Relaxed structures: K0.5Na0.5NbO3/AgTa0.25Nb0.75O3 on K0.5Na0.5NbO3(001)

Each layer is strained to the substrate's lattice, and an alloy is one ordered cell. In a superlattice, the layers' middles were held while the interfaces relaxed.

Bulk AgTa0.25Nb0.75O3, strained in its (001) plane, started from a⁻a⁻c⁺ tilts (AgTa0.25Nb0.75O3), relaxed in r2SCAN:
{"group": "P-1", "cell": {"a": 5.572, "b": 5.572, "c": 7.847, "alpha": 90.0, "beta": 90.04, "gamma": 90.0}, "sites": [["Ag", "2i", 0.0078, 0.5012, 0.7497], ["Ag", "2i", 0.4927, 0.0005, 0.2504], ["Nb", "1b", 0, 0, 0.5], ["Nb", "1e", 0.5, 0.5, 0], ["Nb", "1h", 0.5, 0.5, 0.5], ["O", "2i", 0.0087, 0.942, 0.2499], ["O", "2i", 0.2198, 0.2807, 0.471], ["O", "2i", 0.2213, 0.2787, 0.029], ["O", "2i", 0.2783, 0.7792, 0.9707], ["O", "2i", 0.2802, 0.7807, 0.5292], ["O", "2i", 0.4917, 0.4419, 0.75], ["Ta", "1a", 0, 0, 0]]}
